Relaxed structures: amorphous SiO2/HfO2 with an oxide layer of 75% Tc and 25% Ti

Each slab has the added oxide between SiO2 below and HfO2 above. Learned potentials melted, quenched and relaxed it. DFT then relaxed only its middle, for up to 12 steps.

A slab (Hf24O121Si24Tc6Ti2), relaxed in r2SCAN:
177
Lattice="10.5 0 0 0 10.5 0 0 0 32" pbc="T T F"
O 4.412 6.795 5.443
O 7.144 5.593 5.544
O 6.762 8.245 5.582
O 9.366 8.758 5.591
O 7.743 0.365 5.777
O 1.712 7.989 5.773
O 9.973 4.476 6.026
O 1.966 5.513 5.979
Si 6.051 6.814 5.958
Si 2.872 6.86 6.164
Si 7.913 9.271 6.172
O 7.751 3.126 6.322
Si 8.308 4.665 6.348
Si 0.274 8.526 6.411
O 5.55 1.588 6.453
Si 7.18 1.645 6.652
Si 0.908 4.649 6.885
O 0.64 10.018 6.902
O 3.124 0.401 7.003
O 1.903 3.441 7.408
Si 4.538 0.977 7.571
O 5.881 6.712 7.57
O 10.245 7.582 7.611
O 8.402 5.485 7.745
O 3.268 7.054 7.741
O 7.734 9.245 7.82
Si 1.796 0.036 7.873
O 4.245 4.676 7.946
O 7.498 1.3 8.23
O 0.429 5.288 8.317
Si 4.544 6.226 8.328
Si 3.195 3.532 8.42
Si 9.655 6.299 8.396
O 5.365 10.351 8.421
O 4.045 2.17 8.528
O 1.057 1.199 8.768
Si 6.973 10.341 8.779
O 2.264 9.379 8.919
O 9.08 6.761 9.81
O 2.785 3.827 9.939
O 4.789 6.447 9.893
Si 0.89 1.209 10.373
O 7.211 10.147 10.362
Si 2.594 9.482 10.487
O 2.273 0.526 10.943
O 4.122 9.162 10.883
O 10.25 0.219 10.997
O 0.53 2.661 11.005
O 6.993 5.752 11.267
Si 5.372 5.989 11.334
Si 8.377 6.644 11.254
O 1.662 8.417 11.295
Si 2.932 4.267 11.475
O 1.811 5.453 11.622
O 4.475 4.704 11.776
O 7.958 8.099 11.789
Si 7.377 9.598 11.897
O 9.575 6.067 12.169
O 5.047 7.165 12.391
Si 4.576 8.711 12.379
O 2.493 3.094 12.537
Si 10.076 0.165 12.628
Si 0.863 2.865 12.614
Si 0.575 5.709 12.659
O 5.929 9.587 12.672
O 8.467 10.436 12.791
Si 1.645 8.431 12.926
O 0.147 1.566 13.283
O 0.316 4.226 13.317
O 3.215 8.815 13.327
O 0.502 9.521 13.331
O 1.136 6.993 13.512
O 2.741 1.784 15.476
O 5.172 3.119 15.557
O 5.09 0.407 16.05
O 1.114 5.043 16.058
Tc 4.257 1.866 16.226
O 8.419 4.292 16.997
O 5.868 5.13 17.373
O 3.306 8.868 17.416
O 7.356 9.204 17.502
Tc 1.396 5.001 17.716
O 3.073 5.557 17.949
O 4.008 2.191 17.999
Tc 7.122 4.245 18.057
O 6.741 2.605 18.331
O 1.014 3.341 18.25
O 0.352 6.087 18.465
O 9.835 9.378 18.631
Tc 8.188 9.368 18.945
Tc 3.931 8.768 18.957
O 4.946 7.363 19.115
O 4.717 10.267 19.362
O 7.721 5.119 19.593
O 7.697 0.366 19.735
Ti 3.996 5.417 19.726
O 5.12 4.067 19.788
Hf 4.527 2.1 19.959
O 7.754 8.035 20.006
O 2.62 8.335 20.028
Ti 0.939 2.532 20.053
O 2.52 1.419 20.222
O 2.535 4.428 20.185
O 10.064 1.631 20.36
O 10.017 4.244 20.459
Tc 8.586 4.822 21.218
O 5.977 1.764 21.389
O 4.087 6.082 21.517
O 7.933 3.261 21.648
O 9.409 6.469 21.599
Hf 7.786 0.819 21.818
O 9.067 9.657 21.832
O 3.806 2.741 21.896
O 1.239 2.862 21.984
O 7.019 6.017 21.982
O 1.546 6.301 22.04
O 6.593 9.607 21.963
O 1.346 9.755 22.025
O 3.823 9.817 21.951
Hf 7.892 7.97 22.18
Hf 2.634 8.077 22.211
Hf 2.613 0.931 22.31
Hf 2.63 4.529 22.27
O 9.399 4.555 23.108
O 9.291 1.198 23.238
Hf 5.338 2.659 23.371
Hf 5.455 6.055 23.36
Hf 0.065 6.321 23.406
Hf 5.23 9.71 23.425
Hf 10.394 9.793 23.369
Hf 10.409 2.808 23.503
O 4.158 7.839 23.479
O 4.091 4.519 23.622
O 4.082 1.016 23.748
O 9.344 7.963 23.652
O 6.664 1.004 23.793
O 1.271 1.043 23.886
O 6.53 4.338 23.918
O 1.316 4.502 23.913
O 6.626 7.899 23.852
O 1.369 8.035 23.875
O 0.195 2.72 25.52
O 5.441 2.722 25.544
O 0.194 6.219 25.52
O 5.44 6.221 25.542
O 0.194 9.72 25.52
O 5.44 9.72 25.543
O 2.723 2.714 25.729
O 7.968 2.723 25.727
O 2.722 6.216 25.726
O 7.967 6.22 25.728
O 2.723 9.716 25.729
O 7.965 9.721 25.73
Hf 1.609 0.965 26.008
Hf 6.853 0.972 26.025
Hf 1.608 4.465 26.005
Hf 6.853 4.471 26.026
Hf 1.608 7.966 26.005
Hf 6.853 7.97 26.025
Hf 4.188 2.714 27.127
Hf 9.445 2.72 27.107
Hf 4.187 6.215 27.124
Hf 9.445 6.219 27.107
Hf 4.189 9.715 27.127
Hf 9.444 9.719 27.107
O 0.236 0.97 27.475
O 3.04 0.965 27.547
O 5.484 0.969 27.499
O 8.297 0.973 27.542
O 0.239 4.467 27.475
O 3.041 4.465 27.542
O 5.484 4.469 27.501
O 8.299 4.472 27.543
O 0.238 7.97 27.474
O 3.04 7.964 27.543
O 5.484 7.966 27.5
O 8.299 7.97 27.541

A slab (Hf24O121Si24Tc6Ti2), relaxed in r2SCAN:
177
Lattice="10.5 0 0 0 10.5 0 0 0 32" pbc="T T F"
O 4.008 6.889 5.47
O 0.987 2.714 5.608
O 1.86 5.415 5.596
O 1.375 8.033 5.654
O 0.278 0.039 5.8
O 5.607 4.732 5.84
O 6.736 7.254 5.855
O 9.162 8.438 6.008
Si 2.464 6.873 6.066
O 5.872 1.86 6.191
Si 0.933 4.253 6.229
Si 5.41 6.345 6.164
O 9.908 4.815 6.335
Si 0.179 8.973 6.307
Si 1.073 1.298 6.459
O 6.916 9.828 6.453
Si 7.649 8.38 6.645
O 2.594 0.757 6.681
Si 6.163 3.413 6.657
O 7.766 3.491 6.676
Si 6.219 0.589 7.188
Si 8.824 4.387 7.475
O 2.664 7.051 7.686
O 1.383 4.031 7.759
O 5.21 6.527 7.762
O 4.829 0.07 7.884
O 0.377 8.959 7.905
O 0.527 1.597 7.989
Si 3.307 0.58 8.136
O 5.564 3.476 8.158
O 8.032 5.595 8.155
O 7.292 1.156 8.3
O 7.77 8.082 8.256
Si 3.836 6.4 8.613
Si 0.557 3.048 8.738
O 9.531 3.603 8.716
O 3.46 4.846 8.736
O 3.392 2.081 8.758
Si 4.21 3.451 9.022
O 2.446 10.055 9.098
Si 7.968 6.793 9.231
Si 1.087 9.152 9.334
Si 7.453 1.087 9.897
O 4.166 7.073 10.049
O 1.355 7.674 10.004
O 9.341 6.857 10.099
O 1.252 3.167 10.18
O 6.758 6.524 10.28
O 6.887 10.094 10.254
O 10.471 9.784 10.353
O 8.924 1.471 10.543
O 4.489 3.527 10.571
O 6.484 2.083 10.728
Si 0.23 6.956 10.952
Si 5.394 6.857 11.106
O 0.698 5.481 11.434
Si 1.173 3.925 11.623
Si 9.82 9.479 11.837
Si 6.705 9.558 11.778
O 5.714 8.264 11.892
Si 4.311 4.071 12.043
Si 9.386 1.823 12.106
O 4.919 5.613 12.091
O 8.243 9.148 12.118
O 0.009 8.02 12.203
O 10.489 3.021 12.332
O 2.673 3.96 12.335
Si 6.433 1.954 12.352
O 10.045 0.404 12.632
O 6.154 0.345 12.658
O 7.98 2.233 12.861
O 5.293 3.019 12.892
O 2.292 8.583 14.189
O 1.099 6.101 14.459
Tc 1.212 7.658 15.085
O 10.19 8.413 15.198
O 1.469 2.728 16.146
O 6.932 2.507 16.205
O 9.212 5.434 16.338
O 4.211 5.953 16.371
O 8.48 10.412 16.515
O 7.709 7.812 16.695
O 1.836 7.55 16.799
O 3.051 0.601 17.131
Tc 1.699 1.721 17.458
Tc 8.524 9.044 17.477
O 5.653 0.382 17.625
O 0.333 0.8 17.728
Tc 6.258 2.061 17.668
Tc 9.452 5.054 17.949
Tc 4.335 6.524 17.932
O 4.765 8.25 17.912
O 4.931 3.042 17.979
O 9.717 3.394 18.059
O 10.168 8.561 18.061
Ti 4.048 10.005 18.363
O 0.357 5.927 18.543
Ti 1.22 7.695 18.608
O 5.548 5.675 18.675
O 7.439 2.257 18.918
O 2.161 2.604 18.881
O 8.095 5.648 18.864
O 2.853 6.239 18.874
O 2.4 9.109 18.875
O 7.677 9.395 18.932
O 4.092 0.111 19.992
O 1.234 7.617 20.586
O 9.144 0.61 20.765
O 9.058 4.097 20.811
O 3.791 4.189 20.773
O 9.057 7.623 20.776
O 6.639 0.6 20.896
O 1.572 0.661 20.902
O 6.586 4.105 20.872
O 1.294 4.22 20.881
O 3.771 7.605 20.885
O 6.572 7.614 20.864
Hf 2.473 2.567 21.026
Hf 7.903 2.356 21.111
Hf 7.858 5.864 21.1
Hf 2.612 9.328 21.056
Hf 7.904 9.364 21.132
Hf 2.688 5.853 21.17
O 4.097 2.186 22.198
Hf 0.003 0.622 22.284
Hf 5.227 4.09 22.29
Hf 10.402 4.137 22.341
Hf 5.233 7.619 22.333
Hf 10.423 7.616 22.307
Hf 5.335 0.599 22.37
O 4.091 9.507 22.443
O 9.351 2.34 22.585
O 4.102 5.843 22.62
O 9.303 5.886 22.583
O 9.353 9.382 22.588
O 1.37 9.273 22.703
O 1.37 2.439 22.755
O 6.619 2.372 22.795
O 6.601 5.863 22.772
O 1.367 5.984 22.75
O 6.634 9.344 22.802
O 0.221 0.624 24.444
O 0.225 4.126 24.441
O 0.221 7.634 24.441
O 5.471 0.621 24.456
O 5.471 4.12 24.456
O 5.467 7.627 24.456
O 2.753 0.625 24.647
O 7.999 0.622 24.649
O 2.753 4.122 24.643
O 7.999 4.125 24.642
O 2.75 7.626 24.649
O 7.997 7.625 24.643
Hf 1.638 2.373 24.926
Hf 6.885 2.373 24.936
Hf 1.64 5.874 24.925
Hf 6.884 5.874 24.936
Hf 1.636 9.376 24.929
Hf 6.882 9.373 24.939
Hf 4.222 0.621 26.041
Hf 9.476 0.623 26.032
Hf 4.221 4.119 26.04
Hf 9.475 4.125 26.026
Hf 4.22 7.623 26.042
Hf 9.474 7.625 26.028
O 0.269 2.375 26.397
O 5.519 2.369 26.412
O 0.272 5.877 26.394
O 5.519 5.872 26.412
O 0.27 9.376 26.404
O 5.518 9.373 26.417
O 3.074 2.374 26.463
O 8.329 2.377 26.457
O 3.077 5.871 26.457
O 8.331 5.876 26.456
O 3.075 9.375 26.463
O 8.329 9.372 26.461

A slab (Hf24O121Si24Tc6Ti2), relaxed in r2SCAN:
177
Lattice="10.5 0 0 0 10.5 0 0 0 32" pbc="T T F"
O 7.545 0.778 5.426
O 10.329 0.141 5.542
O 1.851 8.677 5.654
O 4.796 1.503 5.77
O 2.276 0.732 5.92
O 6.737 3.185 5.938
O 2.401 5.958 5.872
O 8.548 8.969 6.149
Si 8.825 0.057 6.154
Si 6.364 1.635 6.183
O 4.416 7.71 6.155
Si 1.202 10.078 6.247
O 6.147 5.694 6.35
Si 2.773 7.508 6.307
O 2.776 3.269 6.43
Si 3.366 1.736 6.537
Si 2.027 4.667 6.84
O 0.393 4.509 6.886
Si 6.69 4.343 7.05
O 9.346 6.672 7.09
Si 5.548 6.995 7.111
Si 8.456 7.984 7.415
O 8.212 4.478 7.593
O 6.854 7.806 7.623
O 8.913 0.657 7.686
Si 9.656 5.201 7.701
O 6.475 1.238 7.765
O 0.888 9.844 7.838
O 2.497 7.604 7.907
O 3.584 1.217 8.052
O 5.593 3.934 8.193
O 2.55 5.073 8.328
O 4.798 6.534 8.472
Si 7.773 1.135 8.748
O 9.142 8.653 8.72
Si 3.217 6.475 8.818
Si 0.05 9.358 9.14
O 10.115 5.268 9.249
O 8.239 2.534 9.423
Si 3.928 1.061 9.6
Si 5.3 3.688 9.771
O 7.416 0.202 10.027
O 5.132 2.083 9.998
O 0.843 8.27 10.056
O 10.271 0.083 10.187
O 4.383 10.098 10.175
O 2.558 1.433 10.393
O 3.93 4.25 10.402
O 3.078 6.821 10.351
O 6.608 4.312 10.516
Si 7.856 3.314 10.809
Si 10.358 5.037 10.828
O 1.359 4.497 11.13
O 9.188 4.038 11.358
Si 7.317 0.628 11.607
O 10.189 6.449 11.594
Si 0.558 7.807 11.598
Si 2.887 4.283 11.661
Si 10.201 0.03 11.824
O 7.201 2.234 11.819
Si 4.586 9.816 11.784
Si 3.306 7.065 11.924
Si 2.416 1.389 12.014
O 4.426 8.228 12.138
O 6.072 10.308 12.24
O 10.31 9.008 12.336
O 8.729 0.391 12.358
O 0.887 0.993 12.396
O 3.456 0.235 12.539
O 2.855 2.886 12.504
O 3.454 5.556 12.539
O 1.909 7.639 12.457
O 5.555 2.021 14.842
O 1.057 2.514 15.268
O 9.861 9.297 15.393
O 7.492 8.287 16.118
O 4.716 10.283 16.106
O 7.464 0.488 16.216
Tc 5.771 1.074 16.199
Tc 8.633 9.448 16.507
Tc 0.828 1.91 16.822
O 9.899 0.987 16.909
O 4.033 5.694 16.992
O 2.238 1.079 17.442
O 5.437 2.031 17.607
O 8.961 6.226 17.672
O 0.788 3.184 18.016
O 9.205 9.102 18.035
O 5.683 7.072 18.397
Tc 4.307 5.207 18.561
O 3.246 3.837 18.778
O 3.694 8.954 18.774
O 6.305 9.694 18.83
O 5.823 4.378 18.883
O 8.904 4.045 19.226
Tc 9.058 5.714 19.262
Tc 5.216 8.485 19.267
Hf 2.186 2.086 19.47
Ti 5.581 2.47 19.661
O 3.722 6.263 19.81
O 0.649 1.096 19.93
O 4.031 1.343 19.89
O 0.116 6.234 19.903
O 7.056 1.663 19.98
O 7.68 6.443 20.115
O 5.18 8.218 21.059
O 5.269 3.039 21.387
O 2.225 2.595 21.459
O 9.253 2.418 21.734
O 2.148 7.75 21.717
O 9.183 10.395 21.749
O 9.157 5.16 21.832
O 2.209 5.252 21.798
O 2.274 0.079 21.885
O 5.705 0.275 21.903
Hf 0.398 1.183 21.944
Hf 7.616 1.208 21.927
O 5.793 5.689 21.924
O 9.198 7.588 21.875
Hf 3.835 6.551 22.005
Hf 3.924 1.306 22.087
Ti 7.658 6.395 22.136
Hf 0.479 6.525 22.066
Hf 5.668 4.049 23.208
O 7.216 7.931 23.184
O 7.291 2.744 23.252
Hf 9.209 3.774 23.259
Hf 2.187 3.861 23.253
Hf 2.186 9.114 23.26
Hf 9.187 9.062 23.268
Hf 5.67 9.258 23.271
O 0.532 2.684 23.428
O 4.039 8 23.404
O 3.941 2.748 23.504
O 0.466 7.958 23.549
O 0.446 5.219 23.702
O 7.5 5.238 23.72
O 3.926 5.282 23.69
O 0.405 10.448 23.676
O 7.488 10.451 23.715
O 3.958 0.005 23.753
O 2.196 4.089 25.386
O 5.697 4.089 25.383
O 9.199 4.091 25.381
O 2.189 9.34 25.378
O 5.698 9.339 25.378
O 9.208 9.341 25.378
O 2.196 1.368 25.572
O 5.697 1.364 25.574
O 9.199 1.367 25.569
O 2.194 6.615 25.574
O 5.695 6.614 25.575
O 9.196 6.617 25.57
Hf 0.447 0.248 25.863
Hf 3.944 0.253 25.861
Hf 7.449 0.252 25.86
Hf 0.444 5.498 25.866
Hf 3.943 5.5 25.868
Hf 7.446 5.501 25.865
Hf 2.196 2.833 26.968
Hf 5.697 2.836 26.965
Hf 9.199 2.834 26.963
Hf 2.193 8.087 26.962
Hf 5.696 8.086 26.962
Hf 9.198 8.086 26.961
O 0.442 4.126 27.339
O 3.946 4.129 27.341
O 7.448 4.128 27.336
O 0.447 9.378 27.341
O 3.942 9.38 27.329
O 7.449 9.379 27.33
O 0.446 1.683 27.39
O 3.946 1.687 27.389
O 7.448 1.687 27.388
O 0.443 6.935 27.39
O 3.945 6.94 27.39
O 7.446 6.939 27.388

A slab (Hf24O121Si24Tc6Ti2), relaxed in r2SCAN:
177
Lattice="10.5 0 0 0 10.5 0 0 0 32" pbc="T T F"
O 3.939 5.173 5.51
O 6.318 6.711 5.487
O 1.421 1.264 5.741
O 8.316 8.392 5.666
O 9.181 1.003 5.807
O 1.202 4.577 5.805
O 3.978 0.631 5.942
O 0.269 9.429 5.942
O 8.992 4.563 6.004
O 10.44 6.802 6.013
O 5.67 9.144 5.974
O 6.534 1.057 6.166
Si 5.37 5.598 6.179
Si 6.825 8.054 6.248
Si 0.126 0.5 6.324
O 6.305 4.277 6.335
Si 2.709 4.539 6.398
Si 9.786 8.22 6.372
Si 10.389 5.257 6.486
Si 5.329 0.082 6.616
Si 2.78 1.459 6.61
O 3.137 3.019 6.695
Si 7.97 1.132 6.889
Si 7.769 4.099 6.994
O 8.038 2.604 7.524
O 4.993 6.322 7.579
O 2.613 5.385 7.782
O 0.086 0.824 7.937
O 7.034 8.044 7.877
O 9.595 8.329 7.987
O 8.042 10.459 8
O 2.591 0.856 8.111
O 10.423 5.112 8.121
O 5.168 0.045 8.239
O 7.86 4.992 8.343
Si 3.793 6.082 8.623
Si 8.206 8.943 8.566
Si 1.27 0.757 9.038
Si 9.235 4.966 9.213
O 3.305 7.44 9.348
O 4.391 5.067 9.722
Si 5.112 0.264 9.836
O 1.152 9.857 9.836
O 9.399 3.625 10.118
O 1.309 1.928 10.153
O 8.145 8.877 10.153
O 4.301 1.606 10.338
O 9.118 6.178 10.282
O 6.614 0.594 10.363
O 4.536 9.41 10.576
Si 3.665 8.044 10.822
O 6.667 5.627 11.093
Si 5.079 5.379 11.151
Si 1.105 9.492 11.422
Si 8.154 5.993 11.591
O 4.414 6.819 11.632
O 2.314 8.431 11.649
Si 9.268 3.317 11.717
Si 8.547 8.868 11.716
Si 1.442 1.908 11.785
Si 4.432 2.383 11.788
O 10.158 8.934 11.85
Si 7.05 0.982 11.879
O 8.163 2.151 11.92
O 4.851 3.957 11.91
O 1.307 0.362 12.261
O 2.895 2.385 12.341
O 0.212 2.837 12.307
O 8.77 4.718 12.418
O 8.147 7.422 12.364
O 7.755 10.103 12.446
O 5.644 1.541 12.562
O 6.181 5.415 14.084
O 0.134 8.371 14.77
O 10.451 5.662 14.866
O 8.541 1.667 15.049
O 8.239 7.178 15.275
Tc 9.886 7.091 15.534
O 4.172 4.456 15.671
Tc 5.752 5.051 15.656
O 3.586 7.473 15.651
O 2.563 1.945 15.959
O 6.775 3.843 16.321
O 4.011 10.085 16.385
Tc 8.938 1.131 16.585
O 8.882 9.952 16.679
O 5.976 6.427 16.801
Tc 3.343 8.585 16.895
O 10.463 1.639 17.003
O 1.661 8.731 17.2
O 5.149 2.131 17.294
Tc 3.407 2.107 17.369
O 10.176 6.846 17.441
O 2.14 5.908 17.473
O 7.74 1.756 17.777
O 2.952 3.581 18.131
O 4.054 8.001 18.446
O 2.958 0.886 18.522
Ti 6.498 3.026 18.574
Tc 0.883 6.128 18.565
O 7.826 4.489 18.677
Hf 6.678 6.228 18.693
O 7.825 7.801 18.711
O 5.314 4.472 18.882
O 0.268 4.6 18.98
O 2.444 6.101 19.961
O 0.201 7.125 20.004
O 4.94 2.378 20.139
O 7.459 2.517 20.239
Hf 3.664 4.247 20.327
O 5.359 6.589 20.258
O 2.369 9.584 20.348
O 2.435 2.667 20.425
Hf 8.734 8.235 20.401
O 4.859 9.741 20.414
O 10.037 9.906 20.402
O 7.627 10.004 20.364
O 9.955 2.492 20.489
Hf 3.446 0.826 20.632
Hf 8.698 4.17 20.563
O 8.049 6.153 20.606
Hf 3.712 8.021 20.555
Ti 8.817 0.897 20.935
Hf 0.969 2.739 21.843
Hf 1.006 6.261 21.845
Hf 0.94 9.607 21.835
Hf 6.103 2.633 21.855
O 2.098 4.542 21.934
Hf 6.422 6.262 21.942
Hf 6.226 9.774 21.868
O 7.315 4.302 22.044
O 7.377 8.081 21.996
O 1.997 0.903 22.079
O 4.787 4.401 22.058
O 10.07 4.573 22.129
O 2.202 7.83 22.054
O 7.391 1.022 22.248
O 4.76 0.983 22.322
O 4.854 7.933 22.322
O 10.081 7.931 22.298
O 10.007 0.896 22.381
O 0.68 2.699 23.964
O 5.93 2.7 23.966
O 0.68 6.209 23.962
O 5.931 6.205 23.966
O 0.682 9.706 23.963
O 5.931 9.706 23.966
O 3.403 2.709 24.16
O 8.652 2.71 24.16
O 3.403 6.209 24.161
O 8.652 6.209 24.158
O 3.403 9.708 24.159
O 8.654 9.707 24.159
Hf 4.519 0.959 24.449
Hf 9.769 0.959 24.447
Hf 9.766 4.46 24.449
Hf 4.518 7.96 24.449
Hf 9.769 7.959 24.447
Hf 4.517 4.459 24.452
Hf 1.932 2.706 25.548
Hf 1.932 6.208 25.548
Hf 1.932 9.707 25.548
Hf 7.184 9.707 25.549
Hf 7.183 2.706 25.55
Hf 7.183 6.208 25.55
O 0.639 0.958 25.92
O 5.89 0.959 25.922
O 0.64 4.46 25.918
O 5.89 4.458 25.924
O 0.639 7.96 25.92
O 5.89 7.962 25.922
O 3.08 0.958 25.973
O 8.331 0.957 25.972
O 3.08 4.458 25.976
O 8.331 4.46 25.976
O 3.08 7.958 25.974
O 8.332 7.956 25.974

A slab (Hf24O121Si24Tc6Ti2), relaxed in r2SCAN:
177
Lattice="10.5 0 0 0 10.5 0 0 0 32" pbc="T T F"
O 1.486 5.811 5.376
O 2.027 2.975 5.631
O 1.448 0.438 5.669
O 0.643 8.482 5.732
O 3.98 1.221 6.047
O 9.312 0.175 6.05
O 10.128 4.132 6.128
Si 1.259 4.335 6.089
O 6.756 0.891 6.212
Si 1.515 7.2 6.285
O 5.111 9.277 6.293
Si 0.287 9.986 6.291
Si 2.407 1.551 6.365
O 3.102 7.544 6.498
Si 5.26 0.381 6.618
Si 8.188 0.898 7.024
Si 4.492 8.036 7.176
O 7.865 5.227 7.305
O 8.543 2.497 7.351
Si 9.067 4.085 7.384
O 5.612 6.841 7.372
O 1.867 4.511 7.592
O 0.76 6.857 7.691
O 0.387 9.993 7.915
O 2.063 1.444 7.995
O 5.217 0.581 8.218
Si 6.961 6.324 8.171
O 8.077 10.421 8.37
Si 0.943 5.465 8.512
O 10.018 4.666 8.635
O 7.754 7.709 8.603
O 4.125 8.691 8.633
Si 0.948 0.635 8.916
Si 4.861 9.972 9.326
O 10.344 1.739 9.424
Si 7.727 9.167 9.386
O 6.533 5.476 9.502
O 1.771 5.799 9.828
O 8.222 3.46 9.917
O 6.234 9.43 9.98
O 1.377 10.264 10.201
O 3.916 0.256 10.332
Si 9.425 2.521 10.507
Si 7.224 4.54 10.63
O 8.665 9.096 10.717
Si 1.713 6.372 11.325
O 8.594 1.478 11.422
O 2.186 7.938 11.445
O 10.373 3.385 11.515
O 6.106 3.705 11.472
O 2.839 2.496 11.553
O 8.081 5.503 11.601
Si 1.579 9.461 11.604
Si 3.544 1.011 11.695
O 0.148 6.374 11.686
O 2.641 5.293 12.149
Si 9.074 9.099 12.306
O 4.97 1.307 12.389
O 0.168 9.395 12.373
Si 9.277 6.114 12.499
O 2.588 10.432 12.456
Si 2.838 3.74 12.647
Si 5.629 2.754 12.708
Si 8.35 1.402 13.028
O 8.812 7.615 12.959
Si 10.424 3.502 13.154
O 8.345 10.272 13.22
O 4.33 3.595 13.363
O 7.004 2.258 13.466
O 1.507 3.477 13.585
O 9.714 4.928 13.555
O 9.598 2.214 13.725
O 4.238 8.18 14.643
O 7.139 5.784 14.718
O 1.945 7.2 15.716
O 5.802 3.583 15.919
Tc 3.59 7.361 15.938
O 8.63 3.932 16.049
Tc 7.162 4.728 16.026
O 4.306 5.765 15.976
O 2.362 10.021 16.275
O 3.542 2.003 16.679
O 8.457 1.181 16.788
O 2.104 4.594 17.037
Hf 4.122 3.901 17.194
Tc 2.521 0.742 17.424
O 6.914 5.565 17.526
O 4.01 8.222 17.47
O 1.006 1.363 17.748
O 0.215 9.125 18.027
O 6.163 0.979 18.179
Tc 7.819 1.226 18.335
O 5.488 3.595 18.538
O 0.051 4.131 18.643
O 1.364 6.628 18.58
Tc 1.591 4.73 18.743
O 3.934 5.755 18.68
O 3.182 0.041 18.878
O 2.882 3.344 18.964
O 8.216 2.793 19.057
O 9.325 7.097 19.207
Ti 4.312 7.532 19.219
O 8.511 10.367 19.214
Tc 0.332 8.013 19.25
Ti 5.756 5.113 19.417
O 5.941 7.082 19.366
O 1.681 8.663 20.284
O 1.801 4.803 20.569
O 7.158 5.054 20.683
O 4.354 8.627 20.787
O 1.956 1.516 20.933
O 4.636 4.708 20.876
O 9.887 8.552 20.949
O 7.2 1.429 21.012
O 4.448 1.502 21.003
O 9.692 1.509 21.06
O 9.618 4.98 21.094
O 7.311 8.497 21.08
Hf 3.184 3.165 21.218
Hf 8.437 3.18 21.24
Hf 3.199 10.367 21.152
Hf 8.405 6.746 21.278
Hf 8.356 10.265 21.384
O 1.631 6.715 22.429
Hf 0.57 1.495 22.473
Hf 5.822 1.488 22.508
Hf 0.572 5.026 22.49
Hf 5.725 8.42 22.477
O 1.714 3.326 22.638
O 6.951 3.311 22.632
Hf 5.738 5.039 22.557
Hf 0.677 8.408 22.571
O 1.745 10.131 22.558
O 6.988 6.656 22.709
O 6.893 10.221 22.818
O 4.393 3.236 22.95
O 9.68 3.201 22.947
O 9.627 6.83 22.934
O 4.39 10.207 22.873
O 4.531 6.743 22.971
O 9.696 10.22 22.956
O 0.315 1.492 24.603
O 5.569 1.482 24.615
O 0.317 4.989 24.606
O 5.572 4.985 24.612
O 0.32 8.486 24.607
O 5.573 8.477 24.618
O 3.042 1.477 24.799
O 8.288 1.492 24.806
O 3.042 4.977 24.8
O 8.29 4.994 24.811
O 3.046 8.476 24.806
O 8.29 8.489 24.81
Hf 4.158 3.229 25.092
Hf 9.404 3.242 25.091
Hf 4.16 6.725 25.096
Hf 9.406 6.741 25.096
Hf 4.158 10.228 25.097
Hf 9.403 10.241 25.09
Hf 1.568 1.48 26.187
Hf 6.82 1.487 26.2
Hf 1.569 4.978 26.19
Hf 6.819 4.987 26.202
Hf 1.571 8.478 26.191
Hf 6.821 8.485 26.204
O 0.276 3.237 26.563
O 2.717 3.226 26.613
O 5.525 3.237 26.569
O 7.968 3.238 26.622
O 0.274 6.735 26.569
O 2.715 6.725 26.614
O 5.522 6.729 26.577
O 7.968 6.741 26.628
O 0.273 10.241 26.561
O 2.713 10.227 26.614
O 5.522 10.234 26.576
O 7.965 10.238 26.619
